Relaxed crystal structures

Zn4OS3 (P-43m), relaxed in r2SCAN:
{"group": "P-43m", "cell": {"a": 5.178}, "sites": [["Zn", "4e", 0.2276, 0.2276, 0.2276], ["O", "1a", 0, 0, 0], ["S", "3c", 0, 0.5, 0.5]]}
